Relaxed structures from a DFT study of the bcc Mo(110) / 45.2 O atoms per nm² / fcc Cu(111) junction

They can include metastable forms and reference structures, such as a clean host or a free molecule. Learned potentials proposed many of the starting structures, and made any amorphous part.

The stack (Cu67Mo66O35), relaxed in r2SCAN under constraints:
168
Lattice="6.7783 0 0 -0.1807 11.4159 0 0 0 41" pbc="T T F"
Mo 2.149 0.519 6.5
Mo 6.446 1.557 6.5
Mo 3.964 2.595 6.5
Mo 1.483 3.632 6.5
Mo 5.78 4.67 6.5
Mo 3.299 5.708 6.5
Mo 0.818 6.746 6.5
Mo 5.115 7.784 6.5
Mo 2.633 8.821 6.5
Mo 0.152 9.859 6.5
Mo 4.449 10.897 6.5
Mo 0 0 8.729
Mo 4.297 1.038 8.729
Mo 1.816 2.076 8.729
Mo 6.113 3.113 8.729
Mo 3.632 4.151 8.729
Mo 1.15 5.189 8.729
Mo 5.447 6.227 8.729
Mo 2.966 7.265 8.729
Mo 0.485 8.302 8.729
Mo 4.782 9.34 8.729
Mo 2.301 10.378 8.729
Mo 2.143 0.515 10.946
Mo 6.456 1.558 10.948
Mo 4.45 10.899 10.946
Mo 3.962 2.593 10.952
Mo 1.484 3.635 10.952
Mo 5.781 4.67 10.954
Mo 3.304 5.707 10.958
Mo 0.818 6.744 10.952
Mo 5.11 7.783 10.959
Mo 2.632 8.815 10.95
Mo 0.148 9.853 10.953
Mo 6.738 0.001 13.2
Mo 4.264 1.042 13.162
Mo 1.776 2.077 13.203
Mo 6.089 3.106 13.198
Mo 3.596 4.157 13.205
Mo 1.134 5.176 13.188
Mo 5.394 6.212 13.225
Mo 2.94 7.254 13.219
Mo 0.447 8.317 13.194
Mo 4.748 9.315 13.181
Mo 2.249 10.357 13.187
Mo 0.675 6.691 15.331
Mo 4.308 10.826 15.309
Mo 1.985 0.493 15.383
Mo 3.853 2.537 15.423
Mo 5.65 4.527 15.415
Mo 6.292 1.51 15.467
Mo 1.366 3.624 15.467
Mo 3.176 5.716 15.517
Mo 4.937 7.841 15.484
Mo 2.469 8.702 15.486
Mo 0.004 9.837 15.497
O 2.295 2.146 16.552
O 4.095 4.207 16.6
O 5.937 6.29 16.644
O 2.792 10.473 16.627
O 4.723 1 16.681
O 0.9 8.28 16.739
O 5.207 9.62 16.749
O 0.545 0.171 16.789
O 6.672 3.145 16.806
O 1.56 5.43 16.751
O 3.507 7.399 16.857
Mo 0.328 6.704 18.226
Mo 3.963 10.955 18.248
O 2.751 0.511 18.816
Mo 0.386 2.857 18.826
O 2.309 3.385 18.839
Mo 0.735 0.674 18.859
O 5.815 7.658 18.931
O 5.673 0.079 19.031
O 3.688 9.375 19.043
O 4.019 5.519 19.119
O 1.863 7.261 19.132
O 5.16 2.943 19.208
Mo 3.812 7.449 19.207
O 0.096 5.248 19.295
Mo 3.734 3.842 19.822
O 0.945 0.446 20.842
O 0.589 3.237 20.806
O 2.418 5.233 21.153
Mo 2.26 7.338 21.158
O 4.273 7.342 21.16
O 3.182 2.813 21.32
Mo 0.069 5.042 21.389
O 0.357 6.845 21.413
O 1.84 9.246 21.356
O 5.059 4.678 21.526
Mo 1.365 10.786 22.122
Mo 1.76 3.458 22.439
Mo 3.806 5.957 22.613
O 2.936 0.032 22.965
O 0.603 4.911 23.263
O 2.61 7.334 23.311
O 0.077 10.492 23.369
O 1.052 2.2 23.451
O 3.234 4.339 23.521
O 5.129 6.492 23.716
Cu 6.305 5.286 24.905
Cu 1.399 6.959 24.852
Cu 3.298 8.586 24.856
Cu 5.226 10.23 24.899
Cu 2.86 11.066 24.889
Cu 0.565 0.522 24.959
Cu 4.893 1.247 25.014
Cu 6.721 2.873 24.975
Cu 4.294 3.639 24.956
Cu 5.719 7.809 24.962
Cu 0.874 9.415 24.968
Cu 3.413 1.048 26.937
Cu 0.515 4.295 26.934
Cu 4.834 5.118 26.921
Cu 2.414 5.898 26.921
Cu 0.002 6.712 26.918
Cu 1.878 8.337 26.921
Cu 3.786 9.984 26.886
Cu 1.375 10.823 26.947
Cu 5.9 0.207 26.97
Cu 1.029 1.848 26.979
Cu 5.339 2.692 26.953
Cu 2.901 3.478 26.978
Cu 4.288 7.533 26.957
Cu 6.214 9.154 26.963
Cu 2.016 0.781 29.024
Cu 6.349 1.604 29.015
Cu 3.931 2.41 29.008
Cu 1.483 3.235 29.013
Cu 5.838 4.05 29.017
Cu 3.413 4.867 28.999
Cu 0.974 5.679 29.009
Cu 5.328 6.497 28.991
Cu 2.875 7.308 29.002
Cu 0.449 8.121 29.013
Cu 4.785 8.944 29.005
Cu 2.361 9.746 28.991
Cu -0.075 10.563 29.007
Cu 4.262 11.376 28.989
Cu 0.59 0.546 31.061
Cu 4.935 1.361 31.061
Cu 2.501 2.177 31.061
Cu 0.067 2.992 31.061
Cu 4.412 3.807 31.061
Cu 1.978 4.623 31.061
Cu 6.323 5.438 31.061
Cu 3.889 6.254 31.061
Cu 1.455 7.069 31.061
Cu 5.8 7.884 31.061
Cu 3.366 8.7 31.061
Cu 0.932 9.515 31.061
Cu 5.277 10.331 31.061
Cu 2.843 11.146 31.061
Cu 5.937 0.311 33.126
Cu 3.504 1.126 33.126
Cu 1.07 1.942 33.126
Cu 5.415 2.757 33.126
Cu 2.981 3.573 33.126
Cu 0.547 4.388 33.126
Cu 4.892 5.203 33.126
Cu 2.458 6.019 33.126
Cu 0.024 6.834 33.126
Cu 4.369 7.65 33.126
Cu 1.935 8.465 33.126
Cu 6.28 9.281 33.126
Cu 3.846 10.096 33.126
Cu 1.412 10.911 33.126

The stack (Cu71Mo66O35), relaxed in r2SCAN under constraints:
172
Lattice="6.7783 0 0 -0.1807 11.4159 0 0 0 41" pbc="T T F"
Mo 2.149 0.519 6.5
Mo 6.446 1.557 6.5
Mo 3.964 2.595 6.5
Mo 1.483 3.632 6.5
Mo 5.78 4.67 6.5
Mo 3.299 5.708 6.5
Mo 0.818 6.746 6.5
Mo 5.115 7.784 6.5
Mo 2.633 8.821 6.5
Mo 0.152 9.859 6.5
Mo 4.449 10.897 6.5
Mo 0 0 8.729
Mo 4.297 1.038 8.729
Mo 1.816 2.076 8.729
Mo 6.113 3.113 8.729
Mo 3.632 4.151 8.729
Mo 1.15 5.189 8.729
Mo 5.447 6.227 8.729
Mo 2.966 7.265 8.729
Mo 0.485 8.302 8.729
Mo 4.782 9.34 8.729
Mo 2.301 10.378 8.729
Mo 2.143 0.515 10.946
Mo 6.456 1.558 10.949
Mo 4.45 10.899 10.946
Mo 3.962 2.593 10.953
Mo 1.484 3.635 10.952
Mo 5.781 4.67 10.954
Mo 3.304 5.707 10.957
Mo 0.818 6.744 10.952
Mo 5.11 7.783 10.959
Mo 2.632 8.815 10.95
Mo 0.148 9.853 10.953
Mo 6.738 0.001 13.201
Mo 4.263 1.042 13.164
Mo 1.775 2.077 13.204
Mo 6.089 3.106 13.199
Mo 3.596 4.158 13.204
Mo 1.134 5.176 13.188
Mo 5.394 6.212 13.223
Mo 2.939 7.254 13.218
Mo 0.447 8.317 13.193
Mo 4.749 9.315 13.182
Mo 2.249 10.357 13.188
Mo 0.675 6.692 15.33
Mo 4.308 10.827 15.314
Mo 1.984 0.489 15.391
Mo 3.852 2.533 15.421
Mo 5.65 4.527 15.411
Mo 6.293 1.5 15.472
Mo 1.368 3.622 15.463
Mo 3.176 5.716 15.515
Mo 4.937 7.843 15.48
Mo 2.468 8.706 15.484
Mo 0.004 9.841 15.501
O 2.296 2.145 16.55
O 4.095 4.207 16.596
O 5.938 6.292 16.648
O 2.793 10.476 16.634
O 4.722 0.996 16.69
O 1.56 5.432 16.746
O 0.9 8.283 16.733
O 5.207 9.618 16.747
O 0.547 0.174 16.807
O 6.669 3.144 16.797
O 3.507 7.399 16.848
Mo 0.314 6.7 18.233
Mo 3.952 10.964 18.26
O 2.741 0.517 18.831
Mo 0.354 2.859 18.817
O 2.271 3.412 18.798
Mo 0.725 0.679 18.894
O 5.822 7.689 18.928
O 3.677 9.377 19.034
O 5.664 0.078 19.052
O 4.018 5.525 19.109
O 1.863 7.253 19.111
O 5.125 2.934 19.169
Mo 3.814 7.446 19.199
O 0.065 5.266 19.303
Mo 3.7 3.829 19.794
O 0.541 3.269 20.78
O 0.941 0.439 20.895
O 2.4 5.219 21.113
Mo 2.264 7.313 21.119
O 3.135 2.778 21.241
O 4.279 7.401 21.151
O 1.881 9.242 21.319
Mo 0.017 5.057 21.438
O 0.337 6.873 21.419
O 5.031 4.638 21.471
Mo 1.083 10.606 22.134
Mo 1.702 3.415 22.399
Mo 3.734 5.933 22.596
O 6.334 10.018 22.86
O 0.65 4.886 23.266
O 2.553 7.211 23.266
Cu 5.835 8.291 23.261
O 1.02 2.184 23.416
O 3.232 4.247 23.412
O 5.258 6.541 23.469
O 2.107 11.135 23.47
Cu 0.652 5.217 25.249
Cu 2.541 6.932 25.272
Cu 6.375 10.107 25.348
Cu 1.752 0.298 25.351
Cu 6.033 1.125 25.448
Cu 1.167 2.702 25.386
Cu 3.133 4.392 25.367
Cu 5.04 6.071 25.382
Cu 3.994 10.939 25.436
Cu 3.67 1.946 25.485
Cu 5.543 3.564 25.476
Cu 0.152 7.717 25.465
Cu 4.49 8.535 25.466
Cu 2.063 9.314 25.454
Cu 0.321 0.084 27.407
Cu 2.192 1.721 27.432
Cu 1.671 4.168 27.36
Cu 6.039 5.007 27.4
Cu 3.583 5.815 27.366
Cu 1.174 6.592 27.374
Cu 3.062 8.235 27.44
Cu 4.642 0.914 27.483
Cu 6.556 2.542 27.464
Cu 4.095 3.384 27.463
Cu 5.497 7.424 27.469
Cu 0.631 9.069 27.459
Cu 4.99 9.887 27.463
Cu 2.552 10.701 27.459
Cu 3.208 0.674 29.506
Cu 0.776 1.481 29.5
Cu 5.12 2.311 29.503
Cu 2.677 3.12 29.492
Cu 0.262 3.94 29.484
Cu 4.605 4.76 29.485
Cu 2.172 5.556 29.468
Cu 6.526 6.372 29.49
Cu 4.07 7.185 29.499
Cu 1.642 7.997 29.488
Cu 5.986 8.818 29.504
Cu 3.552 9.635 29.501
Cu 1.12 10.451 29.504
Cu 5.475 11.271 29.497
Cu 1.786 0.429 31.55
Cu 6.13 1.244 31.55
Cu 3.696 2.06 31.55
Cu 1.263 2.875 31.55
Cu 5.607 3.691 31.55
Cu 3.173 4.506 31.55
Cu 0.74 5.321 31.55
Cu 5.084 6.137 31.55
Cu 2.651 6.952 31.55
Cu 0.217 7.768 31.55
Cu 4.561 8.583 31.55
Cu 2.128 9.399 31.55
Cu 6.472 10.214 31.55
Cu 4.039 11.029 31.55
Cu 0.355 0.194 33.615
Cu 4.699 1.01 33.615
Cu 2.265 1.825 33.615
Cu 6.61 2.64 33.615
Cu 4.176 3.456 33.615
Cu 1.743 4.271 33.615
Cu 6.087 5.087 33.615
Cu 3.653 5.902 33.615
Cu 1.22 6.718 33.615
Cu 5.564 7.533 33.615
Cu 3.131 8.348 33.615
Cu 0.697 9.164 33.615
Cu 5.041 9.979 33.615
Cu 2.608 10.795 33.615

The stack (Cu67Mo66O35), relaxed in r2SCAN under constraints:
168
Lattice="6.7783 0 0 -0.1807 11.4159 0 0 0 41" pbc="T T F"
Mo 2.149 0.519 6.5
Mo 6.446 1.557 6.5
Mo 3.964 2.595 6.5
Mo 1.483 3.632 6.5
Mo 5.78 4.67 6.5
Mo 3.299 5.708 6.5
Mo 0.818 6.746 6.5
Mo 5.115 7.784 6.5
Mo 2.633 8.821 6.5
Mo 0.152 9.859 6.5
Mo 4.449 10.897 6.5
Mo 0 0 8.729
Mo 4.297 1.038 8.729
Mo 1.816 2.076 8.729
Mo 6.113 3.113 8.729
Mo 3.632 4.151 8.729
Mo 1.15 5.189 8.729
Mo 5.447 6.227 8.729
Mo 2.966 7.265 8.729
Mo 0.485 8.302 8.729
Mo 4.782 9.34 8.729
Mo 2.301 10.378 8.729
Mo 2.143 0.515 10.946
Mo 6.456 1.558 10.948
Mo 4.45 10.899 10.946
Mo 3.962 2.593 10.952
Mo 1.484 3.635 10.952
Mo 5.781 4.67 10.954
Mo 3.304 5.707 10.958
Mo 0.818 6.745 10.952
Mo 5.11 7.784 10.959
Mo 2.632 8.815 10.95
Mo 0.148 9.853 10.954
Mo 6.738 0.001 13.201
Mo 4.264 1.041 13.163
Mo 1.776 2.077 13.203
Mo 6.09 3.105 13.198
Mo 3.597 4.158 13.205
Mo 1.135 5.176 13.187
Mo 5.395 6.212 13.224
Mo 2.94 7.254 13.219
Mo 0.447 8.317 13.193
Mo 4.749 9.315 13.182
Mo 2.249 10.357 13.188
Mo 0.675 6.692 15.327
Mo 4.307 10.826 15.313
Mo 1.984 0.491 15.387
Mo 3.854 2.534 15.421
Mo 5.651 4.523 15.412
Mo 6.294 1.506 15.47
Mo 1.368 3.623 15.464
Mo 3.176 5.719 15.516
Mo 4.935 7.846 15.483
Mo 2.467 8.706 15.487
Mo 0.002 9.842 15.5
O 2.296 2.145 16.551
O 4.096 4.206 16.597
O 5.934 6.289 16.636
O 2.792 10.476 16.632
O 4.723 0.999 16.686
O 1.56 5.432 16.748
O 0.897 8.28 16.738
O 0.548 0.17 16.8
O 6.677 3.14 16.802
O 5.207 9.621 16.752
O 3.505 7.406 16.858
Mo 0.321 6.705 18.217
Mo 3.961 10.967 18.253
O 2.748 0.516 18.831
Mo 0.408 2.846 18.818
O 2.32 3.386 18.825
Mo 0.74 0.663 18.883
O 5.807 7.658 18.925
O 5.671 0.083 19.04
O 3.678 9.388 19.047
O 4.024 5.533 19.099
O 1.856 7.26 19.126
O 5.179 2.939 19.168
Mo 3.803 7.466 19.199
O 0.092 5.242 19.279
Mo 3.766 3.849 19.779
O 0.59 3.227 20.8
O 0.917 0.432 20.881
O 2.424 5.245 21.142
Mo 2.248 7.333 21.146
O 4.261 7.369 21.152
O 3.217 2.821 21.279
Mo 0.068 5.04 21.368
O 0.341 6.831 21.395
O 1.674 9.194 21.358
O 5.05 4.675 21.488
Mo 1.201 10.709 22.171
Mo 1.823 3.519 22.378
Mo 3.835 5.971 22.599
O 2.645 11.23 23.027
O 0.591 4.877 23.251
O 2.589 7.29 23.339
O -0.106 10.482 23.394
O 1.224 2.246 23.49
O 3.283 4.36 23.511
O 5.179 6.485 23.665
Cu 4.322 3.512 24.935
Cu 6.318 5.118 24.909
Cu 1.426 6.775 24.873
Cu 3.334 8.39 24.89
Cu 5.231 10.028 24.866
Cu 2.844 10.832 24.933
Cu 0.49 0.186 25.042
Cu 4.847 1.078 25.046
Cu 2.435 1.834 25.041
Cu 6.71 2.652 24.981
Cu 5.775 7.647 25.023
Cu 0.526 4.099 26.937
Cu 4.858 4.937 26.935
Cu 2.432 5.721 26.931
Cu 0.028 6.529 26.94
Cu 1.883 8.158 26.903
Cu 6.269 8.988 26.947
Cu 3.817 9.769 26.899
Cu 3.425 0.817 27.015
Cu 0.994 1.626 27.018
Cu 5.342 2.508 26.97
Cu 2.914 3.291 26.989
Cu 4.319 7.348 26.976
Cu 1.386 10.59 26.978
Cu 5.697 11.415 27.021
Cu 6.351 1.411 29.043
Cu 3.94 2.218 29.038
Cu 1.495 3.037 29.031
Cu 5.851 3.856 29.031
Cu 3.425 4.673 29.009
Cu 0.989 5.479 29.027
Cu 5.344 6.302 29.015
Cu 2.896 7.112 29.017
Cu 0.469 7.927 29.023
Cu 4.811 8.747 29.026
Cu 2.381 9.544 29.002
Cu -0.059 10.365 29.032
Cu 4.268 11.175 29.032
Cu 2.019 0.584 29.064
Cu 0.604 0.349 31.083
Cu 4.948 1.164 31.083
Cu 2.514 1.98 31.083
Cu 0.081 2.795 31.083
Cu 4.425 3.611 31.083
Cu 1.992 4.426 31.083
Cu 6.336 5.242 31.083
Cu 3.902 6.057 31.083
Cu 1.469 6.872 31.083
Cu 5.813 7.688 31.083
Cu 3.38 8.503 31.083
Cu 0.946 9.319 31.083
Cu 5.29 10.134 31.083
Cu 2.857 10.949 31.083
Cu 5.951 0.114 33.148
Cu 3.517 0.93 33.148
Cu 1.084 1.745 33.148
Cu 5.428 2.561 33.148
Cu 2.994 3.376 33.148
Cu 0.561 4.191 33.148
Cu 4.905 5.007 33.148
Cu 2.472 5.822 33.148
Cu 0.038 6.638 33.148
Cu 4.382 7.453 33.148
Cu 1.949 8.268 33.148
Cu 6.293 9.084 33.148
Cu 3.86 9.899 33.148
Cu 1.426 10.715 33.148

The stack (Cu69Mo66O35), relaxed in r2SCAN under constraints:
170
Lattice="6.7783 0 0 -0.1807 11.4159 0 0 0 41" pbc="T T F"
Mo 2.149 0.519 6.5
Mo 6.446 1.557 6.5
Mo 3.964 2.595 6.5
Mo 1.483 3.632 6.5
Mo 5.78 4.67 6.5
Mo 3.299 5.708 6.5
Mo 0.818 6.746 6.5
Mo 5.115 7.784 6.5
Mo 2.633 8.821 6.5
Mo 0.152 9.859 6.5
Mo 4.449 10.897 6.5
Mo 0 0 8.729
Mo 4.297 1.038 8.729
Mo 1.816 2.076 8.729
Mo 6.113 3.113 8.729
Mo 3.632 4.151 8.729
Mo 1.15 5.189 8.729
Mo 5.447 6.227 8.729
Mo 2.966 7.265 8.729
Mo 0.485 8.302 8.729
Mo 4.782 9.34 8.729
Mo 2.301 10.378 8.729
Mo 2.143 0.515 10.947
Mo 6.456 1.558 10.948
Mo 2.632 8.816 10.949
Mo 4.45 10.899 10.945
Mo 3.962 2.592 10.953
Mo 1.485 3.635 10.952
Mo 5.781 4.669 10.954
Mo 3.305 5.707 10.958
Mo 0.817 6.745 10.951
Mo 5.111 7.784 10.959
Mo 0.148 9.854 10.954
Mo 6.739 0.001 13.202
Mo 4.265 1.041 13.165
Mo 1.775 2.076 13.206
Mo 6.092 3.103 13.197
Mo 3.597 4.158 13.206
Mo 1.135 5.173 13.185
Mo 5.394 6.211 13.223
Mo 2.94 7.255 13.216
Mo 0.447 8.318 13.191
Mo 4.749 9.316 13.181
Mo 2.249 10.359 13.189
Mo 0.677 6.688 15.315
Mo 4.307 10.829 15.315
Mo 1.982 0.493 15.399
Mo 3.854 2.53 15.422
Mo 5.655 4.508 15.409
Mo 6.298 1.504 15.483
Mo 1.369 3.617 15.47
Mo 3.178 5.718 15.512
Mo 4.934 7.857 15.474
Mo 2.466 8.713 15.481
Mo 0.002 9.854 15.501
O 2.302 2.146 16.559
O 4.096 4.206 16.594
O 5.93 6.285 16.616
O 2.792 10.482 16.634
O 4.724 0.997 16.698
O 1.56 5.433 16.745
O 0.891 8.28 16.719
O 5.209 9.626 16.749
O 0.55 0.174 16.821
O 6.682 3.13 16.816
O 3.504 7.41 16.847
Mo 0.303 6.685 18.2
Mo 3.959 10.989 18.257
O 2.747 0.529 18.846
Mo 0.398 2.837 18.843
O 2.301 3.382 18.839
Mo 0.737 0.655 18.934
O 5.79 7.656 18.889
O 3.661 9.402 19.021
O 5.667 0.083 19.068
O 4 5.546 19.081
O 1.834 7.274 19.093
O 5.164 2.942 19.172
Mo 3.785 7.482 19.161
O 0.07 5.23 19.25
Mo 3.758 3.866 19.772
O 0.554 3.231 20.828
O 0.958 0.427 20.943
O 2.364 5.252 21.129
Mo 2.225 7.363 21.101
O 4.275 7.484 21.108
O 3.209 2.834 21.28
O 0.307 6.847 21.346
O 5 4.737 21.44
Mo 0.063 5.06 21.371
O 1.84 9.259 21.42
Mo 1.378 10.774 22.251
Mo 1.837 3.526 22.38
Mo 3.863 6.075 22.499
O 2.803 11.386 23.073
O 2.43 7.128 23.182
O 0.486 4.824 23.25
O 3.311 4.388 23.506
O 0.171 10.429 23.545
O 1.358 2.276 23.583
O 5.114 6.761 23.641
Cu 1.739 7.088 25.046
Cu 5.59 10.344 25.037
Cu 3.166 11.072 25
Cu 4.632 3.695 25.117
Cu 6.634 5.303 25.058
Cu 6.044 7.854 25.088
Cu 1.185 9.496 25.112
Cu 5.104 1.312 25.215
Cu 2.666 2.026 25.183
Cu 0.255 2.792 25.178
Cu 2.264 4.602 25.249
Cu 3.642 8.705 25.194
Cu 4.171 6.224 25.316
Cu 6.25 0.279 27.135
Cu 0.292 6.78 27.091
Cu 2.177 8.448 27.141
Cu 6.541 9.24 27.125
Cu 4.149 10.108 27.096
Cu 1.685 10.897 27.102
Cu 3.733 1.08 27.179
Cu 1.326 1.891 27.228
Cu 5.672 2.713 27.178
Cu 3.235 3.516 27.203
Cu 0.805 4.329 27.172
Cu 5.183 5.14 27.192
Cu 2.705 5.998 27.213
Cu 4.638 7.633 27.232
Cu 4.776 0.034 29.216
Cu 2.341 0.84 29.244
Cu 6.675 1.658 29.238
Cu 4.25 2.477 29.237
Cu 6.158 4.105 29.246
Cu 3.729 4.928 29.243
Cu 1.279 5.746 29.232
Cu 5.648 6.559 29.234
Cu 3.189 7.385 29.24
Cu 0.766 8.186 29.213
Cu 5.118 9.019 29.224
Cu 2.695 9.822 29.197
Cu 0.26 10.629 29.203
Cu 1.809 3.301 29.256
Cu 0.911 0.61 31.286
Cu 5.255 1.425 31.286
Cu 2.821 2.241 31.286
Cu 0.388 3.056 31.286
Cu 4.732 3.872 31.286
Cu 2.299 4.687 31.286
Cu 6.643 5.503 31.286
Cu 4.209 6.318 31.286
Cu 1.776 7.133 31.286
Cu 6.12 7.949 31.286
Cu 3.686 8.764 31.286
Cu 1.253 9.58 31.286
Cu 5.597 10.395 31.286
Cu 3.164 11.21 31.286
Cu 6.258 0.375 33.352
Cu 3.824 1.191 33.352
Cu 1.391 2.006 33.352
Cu 5.735 2.822 33.352
Cu 3.301 3.637 33.352
Cu 0.868 4.452 33.352
Cu 5.212 5.268 33.352
Cu 2.779 6.083 33.352
Cu 0.345 6.899 33.352
Cu 4.689 7.714 33.352
Cu 2.256 8.53 33.352
Cu 6.6 9.345 33.352
Cu 4.166 10.16 33.352
Cu 1.733 10.976 33.352

The stack (Cu68Mo66O35), relaxed in r2SCAN under constraints:
169
Lattice="6.7783 0 0 -0.1807 11.4159 0 0 0 41" pbc="T T F"
Mo 2.149 0.519 6.5
Mo 6.446 1.557 6.5
Mo 3.964 2.595 6.5
Mo 1.483 3.632 6.5
Mo 5.78 4.67 6.5
Mo 3.299 5.708 6.5
Mo 0.818 6.746 6.5
Mo 5.115 7.784 6.5
Mo 2.633 8.821 6.5
Mo 0.152 9.859 6.5
Mo 4.449 10.897 6.5
Mo 0 0 8.729
Mo 4.297 1.038 8.729
Mo 1.816 2.076 8.729
Mo 6.113 3.113 8.729
Mo 3.632 4.151 8.729
Mo 1.15 5.189 8.729
Mo 5.447 6.227 8.729
Mo 2.966 7.265 8.729
Mo 0.485 8.302 8.729
Mo 4.782 9.34 8.729
Mo 2.301 10.378 8.729
Mo 2.143 0.515 10.946
Mo 6.456 1.558 10.948
Mo 4.45 10.899 10.946
Mo 3.962 2.593 10.952
Mo 1.485 3.635 10.952
Mo 5.781 4.67 10.954
Mo 3.304 5.707 10.958
Mo 0.818 6.745 10.952
Mo 5.11 7.784 10.959
Mo 2.632 8.815 10.95
Mo 0.148 9.853 10.954
Mo 6.738 0 13.201
Mo 4.264 1.041 13.163
Mo 1.776 2.077 13.203
Mo 6.09 3.105 13.198
Mo 3.597 4.158 13.205
Mo 1.135 5.176 13.186
Mo 5.395 6.212 13.224
Mo 2.94 7.255 13.219
Mo 0.447 8.318 13.193
Mo 4.749 9.315 13.182
Mo 2.249 10.358 13.188
Mo 0.675 6.691 15.327
Mo 4.308 10.826 15.313
Mo 1.983 0.491 15.39
Mo 3.853 2.534 15.421
Mo 5.651 4.525 15.412
Mo 6.293 1.502 15.471
Mo 1.368 3.623 15.462
Mo 3.176 5.719 15.516
Mo 4.936 7.845 15.483
Mo 2.468 8.707 15.486
Mo 0.002 9.843 15.499
O 2.296 2.147 16.552
O 4.096 4.206 16.597
O 5.934 6.288 16.634
O 2.792 10.477 16.633
O 4.721 0.999 16.687
O 0.899 8.282 16.738
O 5.207 9.62 16.75
O 0.548 0.168 16.804
O 6.676 3.136 16.798
O 1.561 5.433 16.75
O 3.505 7.407 16.859
Mo 0.331 6.713 18.211
Mo 3.957 10.972 18.253
O 2.743 0.515 18.839
Mo 0.411 2.836 18.809
O 2.323 3.382 18.832
Mo 0.736 0.653 18.895
O 5.81 7.659 18.915
O 5.666 0.085 19.044
O 3.679 9.393 19.043
O 4.024 5.538 19.096
O 1.859 7.273 19.136
O 5.181 2.943 19.161
Mo 3.808 7.474 19.195
O 0.1 5.248 19.277
Mo 3.773 3.859 19.773
O 0.577 3.216 20.787
O 0.904 0.408 20.901
O 4.291 7.39 21.148
O 2.426 5.242 21.154
Mo 2.264 7.351 21.156
O 3.218 2.812 21.28
Mo 0.076 5.047 21.348
O 0.355 6.838 21.402
O 1.807 9.24 21.411
O 5.047 4.681 21.481
Mo 1.276 10.746 22.215
Mo 1.806 3.473 22.341
Mo 3.871 6.004 22.573
O 2.682 11.373 23.06
O 0.57 4.83 23.23
O 2.595 7.272 23.311
O 1.219 2.207 23.481
O 3.267 4.367 23.535
O 0.017 10.386 23.458
O 5.166 6.521 23.708
Cu 6.4 5.28 24.938
Cu 3.379 8.547 24.928
Cu 5.358 10.221 24.948
Cu 0.055 2.767 25.03
Cu 4.445 3.619 24.998
Cu 1.482 7.012 24.959
Cu 5.797 7.751 25.012
Cu 0.928 9.449 25.025
Cu 2.977 10.97 24.961
Cu 4.938 1.23 25.094
Cu 2.484 1.947 25.053
Cu 2.075 4.559 25.162
Cu 2.023 0.583 27.026
Cu 3.92 2.251 27.05
Cu 5.865 3.874 26.997
Cu 0.985 5.541 27.041
Cu 5.337 6.307 27.027
Cu 2.928 7.115 27.008
Cu 0.473 7.966 27
Cu 4.807 8.777 26.987
Cu 2.382 9.576 26.995
Cu 4.297 11.201 27.028
Cu 6.411 1.41 27.054
Cu 1.519 3.068 27.072
Cu 3.458 4.702 27.108
Cu -0.059 10.412 27.069
Cu 0.614 0.374 29.112
Cu 4.949 1.184 29.102
Cu 2.52 1.999 29.114
Cu 0.082 2.82 29.103
Cu 4.443 3.627 29.111
Cu 1.99 4.46 29.122
Cu 6.341 5.265 29.098
Cu 3.914 6.092 29.109
Cu 1.473 6.907 29.099
Cu 5.823 7.721 29.082
Cu 3.39 8.529 29.078
Cu 0.961 9.341 29.099
Cu 5.29 10.157 29.102
Cu 2.865 10.965 29.095
Cu 5.963 0.134 31.157
Cu 3.529 0.95 31.157
Cu 1.096 1.765 31.157
Cu 5.44 2.581 31.157
Cu 3.007 3.396 31.157
Cu 0.573 4.211 31.157
Cu 4.917 5.027 31.157
Cu 2.484 5.842 31.157
Cu 0.05 6.658 31.157
Cu 4.395 7.473 31.157
Cu 1.961 8.289 31.157
Cu 6.305 9.104 31.157
Cu 3.872 9.919 31.157
Cu 1.438 10.735 31.157
Cu 2.099 0.715 33.222
Cu 6.443 1.53 33.222
Cu 4.009 2.346 33.222
Cu 1.576 3.161 33.222
Cu 5.92 3.977 33.222
Cu 3.487 4.792 33.222
Cu 1.053 5.608 33.222
Cu 5.397 6.423 33.222
Cu 2.964 7.238 33.222
Cu 0.53 8.054 33.222
Cu 4.875 8.869 33.222
Cu 2.441 9.685 33.222
Cu 0.007 10.5 33.222
Cu 4.352 11.316 33.222
